Relaxed structures: Zn0.3125Cd0.6875Se/Cd0.4375Mg0.5625S0.9375Se0.0625 on Cd0.4375Mg0.5625S0.9375Se0.0625(001)

Each layer is strained to the substrate's lattice, and an alloy is one quasirandom cell.

Bulk Zn0.3125Cd0.6875Se, strained in its (001) plane (11 Cd, 16 Se and 5 Zn atoms), relaxed in r2SCAN+rVV10:
32
Lattice="8.143 0 0 0 8.143 0 0 0 12.5055" pbc="T T T"
Zn 8.134 0.039 0.781
Zn 4.08 0.05 0.778
Cd 4.096 4.033 0.781
Zn 8.136 4.029 0.784
Se 2.039 0.008 2.125
Se 6.104 0.12 2.204
Se 1.934 4.074 2.232
Se 6.221 3.962 2.315
Cd 2.028 2.007 3.815
Zn 6.129 2.012 3.789
Cd 2.023 6.146 3.807
Cd 6.121 6.143 3.796
Se 4.187 2.034 5.295
Se 8.036 2.02 5.321
Se 4.062 6.107 5.44
Se 0.009 6.106 5.465
Cd 0.019 0.044 7.033
Cd 4.042 0.05 7.028
Cd 0.021 4.013 7.039
Cd 4.046 4.019 7.033
Se 6.107 0.001 8.624
Se 6.105 4.069 8.648
Se 2.021 0.115 8.729
Se 2.032 3.948 8.755
Zn 2.006 2.016 10.272
Cd 6.137 2.022 10.271
Cd 1.999 6.116 10.264
Cd 6.139 6.12 10.263
Se 3.968 1.933 11.729
Se 0.098 2.037 11.838
Se 4.082 6.22 11.862
Se 8.125 6.102 11.971

Bulk Cd0.4375Mg0.5625S0.9375Se0.0625, strained in its (001) plane (7 Cd, 9 Mg, 15 S and 1 Se atoms), relaxed in r2SCAN+rVV10:
32
Lattice="8.143 0 0 0 8.143 0 0 0 11.5074" pbc="T T T"
Mg 4.077 4.083 0.7
Cd 4.078 8.118 0.694
Cd -0.001 0.04 0.762
Cd 8.142 4.055 0.766
S 2.115 4.125 2.164
S 6.031 4.129 2.17
S 2.056 8.095 2.236
S 6.092 8.093 2.244
Cd 2.06 2.06 3.641
Cd 6.086 2.062 3.636
Mg 2.059 6.083 3.635
Mg 6.089 6.084 3.631
S 8.139 6.033 4.986
S 4.08 6.1 5.049
S 8.142 2.092 5.114
S 4.075 2.044 5.172
Mg 4.077 4.098 6.48
Mg 8.117 4.1 6.499
Mg 4.096 8.117 6.451
Cd 8.131 8.097 6.49
S 2.037 4.122 7.825
S 6.034 0.01 7.943
S 6.087 4.068 7.886
S 2.117 8.089 7.883
Cd 2.053 2.05 9.313
Mg 6.082 2.058 9.317
Mg 2.12 6.084 9.265
Mg 6.022 6.092 9.263
S 8.086 2.046 10.727
S 4.071 6.037 10.729
Se 0.001 6.119 10.656
S 4.126 2.091 10.793

A superlattice of the two layers (27 Cd, 12 Mg, 23 S, 25 Se and 9 Zn atoms), relaxed in r2SCAN:
96
Lattice="8.143 0 0 0 8.143 0 0 0 36.0069" pbc="T T T"
Cd 4.113 4.107 0.744
Zn 8.103 4.083 0.722
Zn 4.102 8.133 0.719
Zn 8.107 8.141 0.725
Se 2.034 8.126 2.051
Se 6.103 0.072 2.187
Se 1.922 4.09 2.155
Se 6.218 3.991 2.296
Cd 2.026 2.003 3.728
Zn 6.125 2.004 3.733
Cd 2.013 6.143 3.765
Cd 6.121 6.137 3.821
Se 4.174 2.031 5.244
Se 8.044 2.012 5.268
Se 4.038 6.104 5.427
Se 0.026 6.098 5.459
Cd 0.019 0.051 7.011
Cd 4.036 0.059 7.003
Cd 0.022 3.989 7.016
Cd 4.041 4.004 7.007
Se 6.105 0.002 8.605
Se 6.103 4.068 8.629
Se 2.019 0.115 8.715
Se 2.032 3.947 8.741
Zn 2.01 2.016 10.26
Cd 6.14 2.022 10.261
Cd 2.004 6.115 10.258
Cd 6.144 6.121 10.255
Se 3.97 1.936 11.724
Se 0.104 2.036 11.834
Se 4.086 6.219 11.865
Se 8.131 6.103 11.978
Zn 0.004 0.045 13.299
Zn 4.076 0.056 13.285
Zn 0.008 4.023 13.298
Cd 4.092 4.029 13.297
Se 2.049 0.028 14.662
Se 6.104 0.14 14.714
Se 6.226 3.943 14.824
Se 1.938 4.06 14.768
Zn 6.129 2.013 16.335
Cd 2.038 6.15 16.33
Cd 6.116 6.145 16.262
Cd 2.046 2.01 16.391
Se 8.035 2.008 17.887
Se 4.208 2.077 17.887
Se 4.094 6.048 17.946
Se 8.13 6.136 17.943
Cd 4.101 0.002 19.516
Mg 4.097 4.055 19.521
Cd 8.127 4.063 19.539
Cd 8.129 0.011 19.598
S 2.108 4.117 20.958
S 6.04 4.13 21
S 2.062 8.096 21.053
S 6.094 8.09 21.098
Mg 2.058 6.08 22.449
Cd 2.053 2.062 22.463
Cd 6.097 2.067 22.48
Mg 6.093 6.082 22.475
S 0.005 6.03 23.817
S 4.074 6.101 23.875
S 4.069 2.04 23.999
S 0.007 2.095 23.962
Mg 4.084 4.096 25.296
Mg 8.133 4.105 25.337
Mg 4.083 8.118 25.286
Cd 8.129 8.092 25.333
S 2.055 4.132 26.654
S 6.089 4.067 26.708
S 2.119 8.093 26.729
S 6.021 0.005 26.78
Mg 6.076 2.059 28.146
Mg 2.132 6.086 28.104
Mg 6.009 6.084 28.097
Cd 2.067 2.066 28.152
S 8.084 2.066 29.548
Se 0 6.089 29.463
S 4.069 6.021 29.577
S 4.133 2.11 29.652
Cd 0.001 0.028 31.043
Cd 4.068 8.115 31.04
Mg 4.066 4.093 31.097
Cd 8.14 4.06 31.128
S 6.116 8.076 32.544
S 2.095 4.145 32.57
S 6.037 4.147 32.557
S 2.023 8.078 32.558
Cd 2.017 2.03 33.986
Cd 6.115 2.03 33.955
Mg 2.008 6.125 34.035
Mg 6.122 6.125 33.997
S 4.089 6.232 35.345
S 4.08 1.93 35.439
S 8.11 6.105 35.446
S 8.123 2.045 35.509
